Relaxed structures from a DFT study of an adlayer of Cp on Si-terminated tetragonal MoSi2(112)

They can include metastable forms and reference structures, such as a clean host or a free molecule. Learned potentials proposed many of the starting structures, and made any amorphous part.

A slab (C15H15Mo24Si60), relaxed in rev-vdW-DF2 with the first 48 atoms held:
114
Lattice="12.8556 0 0 -3.222 9.6417 0 0 0 27.5" pbc="T T F"
Si 3.178 3.18 6
Si 9.606 3.18 6
Si -0.039 6.394 6
Si 6.389 6.394 6
Si 3.172 9.608 6
Si 9.6 9.608 6
Si 5.609 2.397 6.673
Si 12.036 2.397 6.673
Si 2.392 5.611 6.673
Si 8.82 5.611 6.673
Si -0.825 8.825 6.673
Si 5.603 8.825 6.673
Mo 1.581 1.583 7.321
Mo 8.009 1.583 7.321
Mo 4.793 4.797 7.321
Mo 11.22 4.797 7.321
Mo 1.576 8.011 7.321
Mo 8.004 8.011 7.321
Si 3.982 0.769 7.968
Si 10.41 0.769 7.968
Si 0.765 3.983 7.968
Si 7.193 3.983 7.968
Si 3.977 7.197 7.968
Si 10.404 7.197 7.968
Si 3.196 3.199 8.641
Si 9.624 3.199 8.641
Si -0.02 6.413 8.641
Si 6.407 6.413 8.641
Si 3.191 9.627 8.641
Si 9.619 9.627 8.641
Mo 5.597 2.385 9.289
Mo 12.024 2.385 9.289
Mo 2.38 5.599 9.289
Mo 8.808 5.599 9.289
Mo -0.836 8.813 9.289
Mo 5.591 8.813 9.289
Si 1.57 1.571 9.937
Si 7.997 1.571 9.937
Si 4.781 4.785 9.937
Si 11.209 4.785 9.937
Si 1.564 7.999 9.937
Si 7.992 7.999 9.937
Si 4 0.787 10.609
Si 10.428 0.787 10.609
Si 0.784 4.001 10.609
Si 7.212 4.001 10.609
Si 3.995 7.215 10.609
Si 10.423 7.215 10.609
Mo 3.186 3.175 11.214
Mo 9.635 3.209 11.284
Mo -0.023 6.413 11.267
Mo 6.417 6.432 11.252
Mo 3.181 9.626 11.259
Mo 9.626 9.627 11.268
Si 5.591 2.406 11.868
Si 12.039 2.404 11.887
Si 2.41 5.599 11.872
Si 8.823 5.61 11.878
Si -0.827 8.833 11.852
Si 5.6 8.82 11.873
Si 1.601 1.595 12.657
Si 7.98 1.561 12.673
Si 11.226 4.808 12.694
Si 1.597 7.995 12.71
Si 7.992 8.023 12.759
Si 4.68 4.68 12.933
Mo 10.426 0.81 13.126
Mo 0.826 4.008 13.121
Mo 7.217 4.008 13.119
Mo 4.001 7.215 13.135
Mo 10.424 7.235 13.149
Mo 4.03 0.809 13.163
Si 6.354 6.388 13.831
Si -0.018 6.318 13.882
Si 3.169 9.595 13.851
Si 9.586 9.614 13.859
Si 9.403 3.003 13.951
Si 3.023 3.013 14.09
Si -0.659 8.74 14.291
Si -0.744 2.446 14.44
Si 8.814 5.684 14.44
Si 5.577 2.574 14.472
Si 2.581 5.545 14.483
Si 5.586 8.912 14.479
C 9.823 3.434 15.799
C 3.283 3.247 16.004
C 11.31 3.158 16.117
C 9.519 4.914 16.129
H 9.149 2.732 16.318
C 4.795 3.005 16.259
C 3.02 4.751 16.276
C -1.042 4.498 16.545
H 5.755 7.649 16.544
C 5.608 8.737 16.453
H 2.628 2.571 16.575
C 10.85 5.443 16.555
C 5.281 4.307 16.795
H -0.001 4.675 16.821
C 4.314 5.249 16.813
H -1.847 6.487 16.837
H 3.354 8.865 16.787
H 5.004 2.139 16.91
H 11.449 2.382 16.891
H 2.16 4.944 16.939
H 8.744 5.038 16.908
H 7.732 9.407 16.93
C 4.342 9.257 17.026
H 6.316 4.471 17.105
C 6.665 9.543 17.11
H 4.445 6.273 17.164
C 7.856 0.647 17.872
C 9.297 0.816 17.93
H 7.134 1.249 18.423
H 9.811 1.563 18.537

A slab (C15H15Mo24Si60), relaxed in rev-vdW-DF2 with the first 48 atoms held:
114
Lattice="12.8556 0 0 -3.222 9.6417 0 0 0 27.5" pbc="T T F"
Si 3.178 3.18 6
Si 9.606 3.18 6
Si -0.039 6.394 6
Si 6.389 6.394 6
Si 3.172 9.608 6
Si 9.6 9.608 6
Si 5.609 2.397 6.673
Si 12.036 2.397 6.673
Si 2.392 5.611 6.673
Si 8.82 5.611 6.673
Si -0.825 8.825 6.673
Si 5.603 8.825 6.673
Mo 1.581 1.583 7.321
Mo 8.009 1.583 7.321
Mo 4.793 4.797 7.321
Mo 11.22 4.797 7.321
Mo 1.576 8.011 7.321
Mo 8.004 8.011 7.321
Si 3.982 0.769 7.968
Si 10.41 0.769 7.968
Si 0.765 3.983 7.968
Si 7.193 3.983 7.968
Si 3.977 7.197 7.968
Si 10.404 7.197 7.968
Si 3.196 3.199 8.641
Si 9.624 3.199 8.641
Si -0.02 6.413 8.641
Si 6.407 6.413 8.641
Si 3.191 9.627 8.641
Si 9.619 9.627 8.641
Mo 5.597 2.385 9.289
Mo 12.024 2.385 9.289
Mo 2.38 5.599 9.289
Mo 8.808 5.599 9.289
Mo -0.836 8.813 9.289
Mo 5.591 8.813 9.289
Si 1.57 1.571 9.937
Si 7.997 1.571 9.937
Si 4.781 4.785 9.937
Si 11.209 4.785 9.937
Si 1.564 7.999 9.937
Si 7.992 7.999 9.937
Si 4 0.787 10.609
Si 10.428 0.787 10.609
Si 0.784 4.001 10.609
Si 7.212 4.001 10.609
Si 3.995 7.215 10.609
Si 10.423 7.215 10.609
Mo 9.62 3.197 11.25
Mo 3.195 3.212 11.288
Mo -0.028 6.408 11.265
Mo 6.403 6.408 11.265
Mo 3.195 9.625 11.257
Mo 9.617 9.618 11.259
Si 8.828 5.607 11.85
Si 5.609 2.401 11.87
Si 12.039 2.404 11.852
Si 2.396 5.615 11.875
Si -0.83 8.823 11.865
Si 5.609 8.822 11.865
Si 1.568 1.557 12.667
Si 8.013 1.572 12.75
Si 4.79 4.789 12.713
Si 1.565 8.016 12.741
Si 7.989 8.023 12.746
Si 11.218 4.801 12.755
Mo 4.011 0.795 13.106
Mo 10.441 0.803 13.135
Mo 3.993 7.24 13.139
Mo 0.816 4.025 13.163
Mo 7.228 4.004 13.15
Mo 10.434 7.227 13.169
Si 9.597 3.184 13.85
Si -0.024 6.411 13.867
Si 6.317 6.419 13.875
Si 3.158 9.611 13.852
Si 9.607 9.601 13.857
Si 3.008 2.971 13.979
Si -0.803 2.455 14.316
Si 8.722 5.751 14.301
Si 5.667 2.402 14.43
Si 2.503 5.654 14.461
Si -0.734 8.853 14.469
Si 5.589 8.968 14.475
C 3.42 3.354 15.844
C 4.907 3.045 16.151
C 3.162 4.846 16.163
H 2.724 2.682 16.375
C -0.789 8.764 16.453
C 5.537 9.078 16.462
H 7.72 1.46 16.593
C 5.441 4.363 16.603
C 4.502 5.332 16.608
H 1.418 8.233 16.679
H 9.864 8.269 16.717
H 4.704 8.417 16.738
H 2.454 0.181 16.752
C 8.623 0.876 16.766
C 0.379 7.925 16.805
C -1.959 7.951 16.841
H 5.042 2.243 16.899
H 6.486 4.511 16.884
H 2.38 4.997 16.926
H 4.688 6.363 16.908
H 7.33 7.727 16.855
C 6.904 8.729 16.906
C 9.824 1.338 17.229
C 10.754 0.233 17.312
C -1.523 6.732 17.281
C -0.08 6.717 17.264
H 10.053 2.371 17.493
H 0.534 5.868 17.563
H 10.701 5.892 17.571
H 11.786 0.314 17.653

A slab (C15H15Mo24Si60), relaxed in rev-vdW-DF2 with the first 48 atoms held:
114
Lattice="12.8556 0 0 -3.222 9.6417 0 0 0 27.5" pbc="T T F"
Si 3.178 3.18 6
Si 9.606 3.18 6
Si -0.039 6.394 6
Si 6.389 6.394 6
Si 3.172 9.608 6
Si 9.6 9.608 6
Si 5.609 2.397 6.673
Si 12.036 2.397 6.673
Si 2.392 5.611 6.673
Si 8.82 5.611 6.673
Si -0.825 8.825 6.673
Si 5.603 8.825 6.673
Mo 1.581 1.583 7.321
Mo 8.009 1.583 7.321
Mo 4.793 4.797 7.321
Mo 11.22 4.797 7.321
Mo 1.576 8.011 7.321
Mo 8.004 8.011 7.321
Si 3.982 0.769 7.968
Si 10.41 0.769 7.968
Si 0.765 3.983 7.968
Si 7.193 3.983 7.968
Si 3.977 7.197 7.968
Si 10.404 7.197 7.968
Si 3.196 3.199 8.641
Si 9.624 3.199 8.641
Si -0.02 6.413 8.641
Si 6.407 6.413 8.641
Si 3.191 9.627 8.641
Si 9.619 9.627 8.641
Mo 5.597 2.385 9.289
Mo 12.024 2.385 9.289
Mo 2.38 5.599 9.289
Mo 8.808 5.599 9.289
Mo -0.836 8.813 9.289
Mo 5.591 8.813 9.289
Si 1.57 1.571 9.937
Si 7.997 1.571 9.937
Si 4.781 4.785 9.937
Si 11.209 4.785 9.937
Si 1.564 7.999 9.937
Si 7.992 7.999 9.937
Si 4 0.787 10.609
Si 10.428 0.787 10.609
Si 0.784 4.001 10.609
Si 7.212 4.001 10.609
Si 3.995 7.215 10.609
Si 10.423 7.215 10.609
Mo 3.187 3.192 11.267
Mo 9.63 3.197 11.264
Mo -0.024 6.399 11.252
Mo 6.416 6.424 11.292
Mo 3.181 9.63 11.267
Mo 9.615 9.621 11.263
Si 12.041 2.396 11.844
Si -0.814 8.825 11.843
Si 5.608 2.392 11.863
Si 2.384 5.618 11.864
Si 8.816 5.619 11.876
Si 5.609 8.823 11.874
Si 4.774 4.778 12.647
Si 1.584 1.583 12.722
Si 7.999 1.594 12.749
Si 11.222 4.799 12.727
Si 8.005 8.008 12.703
Si 1.583 7.997 12.781
Mo 7.213 4.013 13.11
Mo -2.405 7.221 13.143
Mo 4.014 7.22 13.124
Mo 4.017 0.801 13.174
Mo 10.427 0.809 13.151
Mo 0.798 4.015 13.167
Si 3.196 3.187 13.851
Si 9.585 3.201 13.868
Si -0.015 6.38 13.857
Si 3.186 9.618 13.868
Si 9.571 9.586 13.871
Si 6.18 6.172 13.998
Si -0.777 2.41 14.294
Si -0.829 8.89 14.293
Si 8.882 5.634 14.438
Si 5.648 8.86 14.435
Si 5.666 2.452 14.472
Si 2.491 5.619 14.472
C 6.616 6.599 15.849
C 8.111 6.316 16.144
C 6.34 8.094 16.14
C 5.688 2.513 16.442
H 5.942 5.932 16.414
C 2.322 5.639 16.455
H 1.827 7.863 16.482
H 7.934 2.122 16.599
H 5.67 3.599 16.632
C 8.629 7.653 16.563
C 7.676 8.61 16.561
C 1.497 6.845 16.682
H 11.071 0.015 16.822
H 3.37 5.658 16.792
H 9.676 7.823 16.824
C 6.925 1.8 16.856
H 3.535 1.97 16.946
H 1.764 3.47 16.857
C 1.467 4.516 16.883
H 8.266 5.535 16.909
H 5.557 8.253 16.902
C 4.591 1.725 17.044
C 0.256 6.446 17.111
C 0.239 5.006 17.235
H -0.591 7.103 17.309
H -0.626 4.414 17.531
C 6.566 0.688 17.564
C 5.122 0.644 17.684
H 4.025 9.587 17.98
H 1.34 9.504 18.196

A slab (C15H15Mo24Si60), relaxed in rev-vdW-DF2 with the first 48 atoms held:
114
Lattice="12.8556 0 0 -3.222 9.6417 0 0 0 27.5" pbc="T T F"
Si 3.178 3.18 6
Si 9.606 3.18 6
Si -0.039 6.394 6
Si 6.389 6.394 6
Si 3.172 9.608 6
Si 9.6 9.608 6
Si 5.609 2.397 6.673
Si 12.036 2.397 6.673
Si 2.392 5.611 6.673
Si 8.82 5.611 6.673
Si -0.825 8.825 6.673
Si 5.603 8.825 6.673
Mo 1.581 1.583 7.321
Mo 8.009 1.583 7.321
Mo 4.793 4.797 7.321
Mo 11.22 4.797 7.321
Mo 1.576 8.011 7.321
Mo 8.004 8.011 7.321
Si 3.982 0.769 7.968
Si 10.41 0.769 7.968
Si 0.765 3.983 7.968
Si 7.193 3.983 7.968
Si 3.977 7.197 7.968
Si 10.404 7.197 7.968
Si 3.196 3.199 8.641
Si 9.624 3.199 8.641
Si -0.02 6.413 8.641
Si 6.407 6.413 8.641
Si 3.191 9.627 8.641
Si 9.619 9.627 8.641
Mo 5.597 2.385 9.289
Mo 12.024 2.385 9.289
Mo 2.38 5.599 9.289
Mo 8.808 5.599 9.289
Mo -0.836 8.813 9.289
Mo 5.591 8.813 9.289
Si 1.57 1.571 9.937
Si 7.997 1.571 9.937
Si 4.781 4.785 9.937
Si 11.209 4.785 9.937
Si 1.564 7.999 9.937
Si 7.992 7.999 9.937
Si 4 0.787 10.609
Si 10.428 0.787 10.609
Si 0.784 4.001 10.609
Si 7.212 4.001 10.609
Si 3.995 7.215 10.609
Si 10.423 7.215 10.609
Mo 3.187 3.192 11.268
Mo 9.63 3.197 11.264
Mo -0.024 6.4 11.252
Mo 6.415 6.425 11.291
Mo 3.18 9.63 11.265
Mo 9.615 9.621 11.263
Si 12.041 2.396 11.844
Si -0.814 8.825 11.843
Si 5.609 2.391 11.863
Si 2.384 5.617 11.865
Si 8.816 5.619 11.876
Si 5.608 8.825 11.873
Si 4.773 4.78 12.645
Si 1.583 1.584 12.723
Si 11.221 4.8 12.726
Si 8.004 8.009 12.703
Si 7.996 1.593 12.754
Si 1.582 7.999 12.779
Mo 7.212 4.015 13.111
Mo -2.405 7.222 13.144
Mo 4.012 7.22 13.125
Mo 4.018 0.802 13.174
Mo 10.427 0.809 13.15
Mo 0.797 4.015 13.167
Si 3.192 3.192 13.852
Si 9.583 3.202 13.869
Si -0.02 6.384 13.855
Si 3.182 9.62 13.869
Si 9.568 9.589 13.871
Si 6.177 6.174 13.999
Si -0.785 2.417 14.293
Si -0.838 8.902 14.294
Si 8.879 5.637 14.438
Si 5.645 8.86 14.433
Si 5.642 2.476 14.472
Si 2.47 5.637 14.475
C 6.613 6.602 15.85
C 8.107 6.319 16.144
C 6.338 8.098 16.14
C 5.702 2.512 16.446
H 5.938 5.936 16.416
C 2.289 5.645 16.457
H 1.851 7.881 16.494
H 7.891 1.872 16.57
C 8.627 7.656 16.563
C 7.675 8.613 16.559
H 5.811 3.589 16.651
C 1.494 6.871 16.69
H 11.071 0.018 16.819
C 6.854 1.653 16.825
H 1.669 3.489 16.841
H 3.334 5.635 16.803
H 9.674 7.825 16.823
C 1.402 4.543 16.875
H 8.264 5.537 16.909
H 5.557 8.259 16.904
C 4.529 1.838 17.042
H 3.508 2.206 16.967
C 0.243 6.502 17.113
C 0.187 5.063 17.227
H -0.588 7.179 17.314
C 6.376 0.566 17.503
H -0.694 4.491 17.518
C 4.939 0.682 17.639
H 3.75 9.378 17.886
H 1.075 9.592 18.129

A slab (C20H20Mo24Si60), relaxed in rev-vdW-DF2 with the first 48 atoms held:
124
Lattice="12.8556 0 0 -3.222 9.6417 0 0 0 27.5" pbc="T T F"
Si 3.178 3.18 6
Si 9.606 3.18 6
Si -0.039 6.394 6
Si 6.389 6.394 6
Si 3.172 9.608 6
Si 9.6 9.608 6
Si 5.609 2.397 6.673
Si 12.036 2.397 6.673
Si 2.392 5.611 6.673
Si 8.82 5.611 6.673
Si -0.825 8.825 6.673
Si 5.603 8.825 6.673
Mo 1.581 1.583 7.321
Mo 8.009 1.583 7.321
Mo 4.793 4.797 7.321
Mo 11.22 4.797 7.321
Mo 1.576 8.011 7.321
Mo 8.004 8.011 7.321
Si 3.982 0.769 7.968
Si 10.41 0.769 7.968
Si 0.765 3.983 7.968
Si 7.193 3.983 7.968
Si 3.977 7.197 7.968
Si 10.404 7.197 7.968
Si 3.196 3.199 8.641
Si 9.624 3.199 8.641
Si -0.02 6.413 8.641
Si 6.407 6.413 8.641
Si 3.191 9.627 8.641
Si 9.619 9.627 8.641
Mo 5.597 2.385 9.289
Mo 12.024 2.385 9.289
Mo 2.38 5.599 9.289
Mo 8.808 5.599 9.289
Mo -0.836 8.813 9.289
Mo 5.591 8.813 9.289
Si 1.57 1.571 9.937
Si 7.997 1.571 9.937
Si 4.781 4.785 9.937
Si 11.209 4.785 9.937
Si 1.564 7.999 9.937
Si 7.992 7.999 9.937
Si 4 0.787 10.609
Si 10.428 0.787 10.609
Si 0.784 4.001 10.609
Si 7.212 4.001 10.609
Si 3.995 7.215 10.609
Si 10.423 7.215 10.609
Mo 3.204 3.204 11.276
Mo 9.632 3.204 11.276
Mo -0.024 6.418 11.265
Mo 6.404 6.418 11.265
Mo 3.195 9.623 11.263
Mo 9.622 9.623 11.263
Si 5.604 2.396 11.886
Si 12.031 2.396 11.886
Si 2.397 5.612 11.887
Si 8.825 5.612 11.887
Si -0.828 8.818 11.879
Si 5.6 8.818 11.879
Si 1.569 1.556 12.661
Si 7.997 1.556 12.661
Si 4.791 4.796 12.707
Si 11.219 4.796 12.707
Si 1.569 8.012 12.746
Si 7.997 8.012 12.746
Mo 4.007 0.796 13.126
Mo 10.435 0.796 13.126
Mo 0.807 4.004 13.113
Mo 7.234 4.004 13.113
Mo 3.992 7.226 13.138
Mo 10.42 7.226 13.138
Si 2.997 2.994 13.94
Si 9.425 2.994 13.939
Si -0.062 6.376 13.864
Si 6.366 6.376 13.864
Si 3.175 9.597 13.859
Si 9.603 9.597 13.859
Si -0.743 2.444 14.45
Si 5.685 2.444 14.45
Si 2.426 5.669 14.474
Si 8.854 5.669 14.474
Si -0.762 8.842 14.495
Si 5.665 8.842 14.495
C 3.379 3.369 15.803
C 9.807 3.369 15.802
C 4.864 3.098 16.136
C 11.292 3.098 16.136
C 3.051 4.83 16.174
C 9.479 4.831 16.174
H 2.706 2.639 16.284
H 9.133 2.64 16.284
C -0.761 8.704 16.477
C 5.667 8.703 16.477
C -1.09 4.421 16.641
C 5.338 4.421 16.641
H -0.483 7.643 16.589
H 5.946 7.642 16.588
C 4.354 5.344 16.684
C 10.782 5.344 16.684
H 3.409 8.564 16.762
H 9.837 8.567 16.764
H 4.996 2.293 16.881
H 11.424 2.293 16.881
H 2.236 4.922 16.914
H 8.664 4.922 16.914
H -0.059 4.597 16.96
H 6.368 4.597 16.96
C -2.09 9.073 17.025
C 4.337 9.071 17.024
H 1.257 9.619 16.997
H 7.683 9.621 16.998
H -1.958 6.359 17.064
H 4.47 6.358 17.064
C 0.179 9.63 17.153
C 6.605 9.631 17.153
C 1.282 0.493 17.869
C 7.707 0.491 17.868
C 2.692 0.832 17.957
C 9.117 0.832 17.956
H 0.482 1.007 18.403
H 6.906 1.005 18.401
H 3.103 1.635 18.569
H 9.527 1.636 18.569

A slab (C20H20Mo24Si60), relaxed in rev-vdW-DF2 with the first 48 atoms held:
124
Lattice="12.8556 0 0 -3.222 9.6417 0 0 0 27.5" pbc="T T F"
Si 3.178 3.18 6
Si 9.606 3.18 6
Si -0.039 6.394 6
Si 6.389 6.394 6
Si 3.172 9.608 6
Si 9.6 9.608 6
Si 5.609 2.397 6.673
Si 12.036 2.397 6.673
Si 2.392 5.611 6.673
Si 8.82 5.611 6.673
Si -0.825 8.825 6.673
Si 5.603 8.825 6.673
Mo 1.581 1.583 7.321
Mo 8.009 1.583 7.321
Mo 4.793 4.797 7.321
Mo 11.22 4.797 7.321
Mo 1.576 8.011 7.321
Mo 8.004 8.011 7.321
Si 3.982 0.769 7.968
Si 10.41 0.769 7.968
Si 0.765 3.983 7.968
Si 7.193 3.983 7.968
Si 3.977 7.197 7.968
Si 10.404 7.197 7.968
Si 3.196 3.199 8.641
Si 9.624 3.199 8.641
Si -0.02 6.413 8.641
Si 6.407 6.413 8.641
Si 3.191 9.627 8.641
Si 9.619 9.627 8.641
Mo 5.597 2.385 9.289
Mo 12.024 2.385 9.289
Mo 2.38 5.599 9.289
Mo 8.808 5.599 9.289
Mo -0.836 8.813 9.289
Mo 5.591 8.813 9.289
Si 1.57 1.571 9.937
Si 7.997 1.571 9.937
Si 4.781 4.785 9.937
Si 11.209 4.785 9.937
Si 1.564 7.999 9.937
Si 7.992 7.999 9.937
Si 4 0.787 10.609
Si 10.428 0.787 10.609
Si 0.784 4.001 10.609
Si 7.212 4.001 10.609
Si 3.995 7.215 10.609
Si 10.423 7.215 10.609
Mo 3.186 3.198 11.244
Mo 9.614 3.198 11.244
Mo 3.19 9.625 11.248
Mo 9.618 9.625 11.248
Mo -0.019 6.408 11.271
Mo 6.409 6.408 11.271
Si 5.611 2.409 11.836
Si 12.039 2.408 11.836
Si 2.396 5.611 11.864
Si 8.824 5.61 11.863
Si -0.823 8.827 11.86
Si 5.604 8.828 11.86
Si 1.589 1.571 12.737
Si 8.017 1.57 12.737
Si 8.004 8.015 12.747
Si 4.776 4.797 12.773
Si 11.203 4.797 12.773
Si 1.575 8.014 12.751
Mo 4.019 0.806 13.139
Mo 10.447 0.807 13.139
Mo 3.997 7.22 13.141
Mo 10.425 7.22 13.141
Mo 0.799 4.015 13.17
Mo 7.226 4.016 13.17
Si 3.19 9.578 13.835
Si 9.618 9.58 13.835
Si 3.168 3.186 13.853
Si 9.594 3.187 13.855
Si -0.039 6.412 13.871
Si 6.39 6.413 13.869
Si -0.775 2.404 14.282
Si 5.658 2.398 14.282
Si 2.443 5.639 14.477
Si 8.867 5.644 14.477
Si -0.778 8.866 14.453
Si 5.657 8.861 14.453
H 2.174 0.642 16.372
H 8.559 0.639 16.362
C 2.502 5.41 16.45
C -0.828 9.201 16.384
C 5.601 9.207 16.382
H 4.664 4.698 16.455
H 11.076 4.676 16.459
C 8.926 5.422 16.45
C 3.62 4.464 16.656
C 10.028 4.458 16.657
H 1.426 9.278 16.709
H 7.85 9.379 16.702
H 2.632 6.439 16.808
H 9.073 6.451 16.802
C 1.307 4.671 16.898
C 7.72 4.705 16.9
H 0.305 5.094 16.909
H 6.725 5.145 16.912
H 3.576 8.328 16.907
H 9.968 8.398 16.897
C 0.476 8.822 16.985
C 6.919 8.887 16.985
C 3.107 3.271 17.103
C 9.495 3.274 17.105
C 4.649 8.328 17.093
C -1.816 8.354 17.084
H 3.681 2.368 17.312
H 10.054 2.362 17.316
C 1.675 3.402 17.253
C 8.065 3.43 17.256
H 1.004 2.612 17.59
H 7.381 2.651 17.593
C -1.158 7.53 17.949
C 0.262 7.825 17.892
C 6.748 7.892 17.901
C 5.341 7.539 17.964
H 1.024 7.319 18.483
H 7.532 7.423 18.496
H -1.61 6.764 18.579
H 4.92 6.762 18.604

A slab (C20H20Mo24Si60), relaxed in rev-vdW-DF2 with the first 48 atoms held:
124
Lattice="12.8556 0 0 -3.222 9.6417 0 0 0 27.5" pbc="T T F"
Si 3.178 3.18 6
Si 9.606 3.18 6
Si -0.039 6.394 6
Si 6.389 6.394 6
Si 3.172 9.608 6
Si 9.6 9.608 6
Si 5.609 2.397 6.673
Si 12.036 2.397 6.673
Si 2.392 5.611 6.673
Si 8.82 5.611 6.673
Si -0.825 8.825 6.673
Si 5.603 8.825 6.673
Mo 1.581 1.583 7.321
Mo 8.009 1.583 7.321
Mo 4.793 4.797 7.321
Mo 11.22 4.797 7.321
Mo 1.576 8.011 7.321
Mo 8.004 8.011 7.321
Si 3.982 0.769 7.968
Si 10.41 0.769 7.968
Si 0.765 3.983 7.968
Si 7.193 3.983 7.968
Si 3.977 7.197 7.968
Si 10.404 7.197 7.968
Si 3.196 3.199 8.641
Si 9.624 3.199 8.641
Si -0.02 6.413 8.641
Si 6.407 6.413 8.641
Si 3.191 9.627 8.641
Si 9.619 9.627 8.641
Mo 5.597 2.385 9.289
Mo 12.024 2.385 9.289
Mo 2.38 5.599 9.289
Mo 8.808 5.599 9.289
Mo -0.836 8.813 9.289
Mo 5.591 8.813 9.289
Si 1.57 1.571 9.937
Si 7.997 1.571 9.937
Si 4.781 4.785 9.937
Si 11.209 4.785 9.937
Si 1.564 7.999 9.937
Si 7.992 7.999 9.937
Si 4 0.787 10.609
Si 10.428 0.787 10.609
Si 0.784 4.001 10.609
Si 7.212 4.001 10.609
Si 3.995 7.215 10.609
Si 10.423 7.215 10.609
Mo 3.195 3.2 11.247
Mo -0.03 6.413 11.249
Mo 6.399 6.411 11.243
Mo 9.624 3.195 11.252
Mo 3.193 9.62 11.268
Mo 9.62 9.622 11.263
Si 2.4 5.617 11.841
Si 8.823 5.62 11.837
Si 5.617 2.399 11.859
Si 12.037 2.4 11.859
Si -0.819 8.826 11.858
Si 5.604 8.827 11.864
Si 4.8 4.786 12.741
Si 11.226 4.781 12.742
Si 1.579 1.583 12.754
Si 8.006 1.587 12.77
Si 1.563 8.02 12.769
Si 7.982 8.005 12.762
Mo 4.004 0.798 13.131
Mo 10.436 0.79 13.142
Mo 0.801 4.018 13.147
Mo 7.235 4.021 13.139
Mo 4.01 7.226 13.17
Mo 10.437 7.231 13.172
Si 3.179 3.169 13.832
Si -0.058 6.423 13.848
Si 6.385 6.398 13.849
Si 9.591 9.612 13.85
Si 9.633 3.146 13.856
Si 3.168 9.636 13.872
Si 8.891 5.599 14.284
Si 2.378 5.681 14.294
Si -0.752 2.403 14.454
Si 5.575 2.513 14.451
Si 5.666 8.838 14.473
Si -0.817 8.918 14.467
H 5.645 3.974 16.343
H -1.069 4.818 16.299
C -0.656 2.577 16.413
C 5.62 2.871 16.376
H 7.932 7.958 16.411
H 1.497 8.334 16.386
C 5.747 8.624 16.444
C -0.699 8.936 16.423
H 2.637 0.371 16.629
H 7.847 2.432 16.579
H 0.435 2.583 16.582
C 6.897 7.714 16.646
C 11.481 3.847 16.683
C 0.49 8.099 16.725
H 9.077 0.024 16.778
C 6.836 2.219 16.924
C 4.583 7.854 16.916
H 3.566 8.239 16.933
H 3.46 2.574 17.024
C 11.423 1.553 17.141
C 6.427 6.514 17.118
C -1.813 8.247 17.105
H -2.84 8.604 17.115
H 11.687 0.5 17.19
C 4.504 2.286 17.151
H 7.032 5.631 17.33
C 4.993 6.602 17.285
C 10.369 3.568 17.428
C 0.086 7.014 17.453
H 4.352 5.795 17.64
C 10.341 2.15 17.721
H 9.612 4.286 17.745
C -1.34 7.112 17.695
H 0.724 6.198 17.794
C 6.451 1.315 17.873
C 5.008 1.36 18.016
H 9.576 1.655 18.32
H -1.927 6.387 18.256
H 7.108 0.652 18.436
H 4.432 0.735 18.698

A slab (C20H20Mo24Si60), relaxed in rev-vdW-DF2 with the first 48 atoms held:
124
Lattice="12.8556 0 0 -3.222 9.6417 0 0 0 27.5" pbc="T T F"
Si 3.178 3.18 6
Si 9.606 3.18 6
Si -0.039 6.394 6
Si 6.389 6.394 6
Si 3.172 9.608 6
Si 9.6 9.608 6
Si 5.609 2.397 6.673
Si 12.036 2.397 6.673
Si 2.392 5.611 6.673
Si 8.82 5.611 6.673
Si -0.825 8.825 6.673
Si 5.603 8.825 6.673
Mo 1.581 1.583 7.321
Mo 8.009 1.583 7.321
Mo 4.793 4.797 7.321
Mo 11.22 4.797 7.321
Mo 1.576 8.011 7.321
Mo 8.004 8.011 7.321
Si 3.982 0.769 7.968
Si 10.41 0.769 7.968
Si 0.765 3.983 7.968
Si 7.193 3.983 7.968
Si 3.977 7.197 7.968
Si 10.404 7.197 7.968
Si 3.196 3.199 8.641
Si 9.624 3.199 8.641
Si -0.02 6.413 8.641
Si 6.407 6.413 8.641
Si 3.191 9.627 8.641
Si 9.619 9.627 8.641
Mo 5.597 2.385 9.289
Mo 12.024 2.385 9.289
Mo 2.38 5.599 9.289
Mo 8.808 5.599 9.289
Mo -0.836 8.813 9.289
Mo 5.591 8.813 9.289
Si 1.57 1.571 9.937
Si 7.997 1.571 9.937
Si 4.781 4.785 9.937
Si 11.209 4.785 9.937
Si 1.564 7.999 9.937
Si 7.992 7.999 9.937
Si 4 0.787 10.609
Si 10.428 0.787 10.609
Si 0.784 4.001 10.609
Si 7.212 4.001 10.609
Si 3.995 7.215 10.609
Si 10.423 7.215 10.609
Mo 3.186 3.198 11.243
Mo 9.614 3.198 11.244
Mo 3.191 9.625 11.249
Mo 9.619 9.625 11.249
Mo -0.018 6.407 11.271
Mo 6.41 6.407 11.272
Si 5.612 2.408 11.836
Si 12.04 2.408 11.836
Si 2.396 5.61 11.863
Si 8.824 5.61 11.863
Si -0.823 8.827 11.86
Si 5.605 8.827 11.86
Si 1.59 1.569 12.737
Si 8.018 1.569 12.737
Si 4.777 4.796 12.772
Si 11.205 4.797 12.772
Si 1.577 8.014 12.751
Si 8.005 8.014 12.751
Mo 4.021 0.806 13.138
Mo 10.449 0.806 13.138
Mo 3.999 7.219 13.141
Mo 10.427 7.219 13.141
Mo 0.8 4.015 13.171
Mo 7.228 4.015 13.171
Si 3.195 9.575 13.836
Si 9.622 9.576 13.837
Si 3.172 3.182 13.851
Si 9.599 3.184 13.851
Si -0.034 6.409 13.871
Si 6.392 6.41 13.871
Si -0.763 2.393 14.283
Si 5.667 2.39 14.283
Si 2.46 5.627 14.477
Si 8.882 5.631 14.477
Si -0.761 8.851 14.452
Si 5.666 8.854 14.453
H 2.168 0.629 16.366
H 8.608 0.634 16.368
H 4.692 4.687 16.438
H 11.129 4.748 16.433
C -0.804 9.195 16.383
C 5.622 9.197 16.383
C 2.532 5.406 16.451
C 8.952 5.413 16.45
C 3.649 4.456 16.647
C 10.093 4.493 16.648
H 1.45 9.334 16.683
H 7.877 9.312 16.694
H 2.67 6.436 16.802
H 9.063 6.447 16.8
C 1.339 4.673 16.909
C 7.779 4.652 16.913
H 0.339 5.098 16.93
H 6.768 5.053 16.935
H 10.02 8.341 16.923
H 3.579 8.363 16.913
C 6.936 8.842 16.978
C 0.515 8.855 16.973
C 3.135 3.265 17.098
C 9.61 3.291 17.104
C -1.762 8.326 17.099
C 4.653 8.337 17.094
H 3.707 2.36 17.302
H 10.204 2.399 17.309
C 1.705 3.402 17.26
C 8.177 3.393 17.269
H 1.034 2.613 17.602
H 7.526 2.59 17.617
C 6.744 7.847 17.892
C 0.338 7.859 17.888
C -1.073 7.526 17.962
C 5.33 7.528 17.959
H 1.119 7.376 18.475
H 7.519 7.359 18.483
H -1.499 6.753 18.603
H 4.893 6.758 18.596
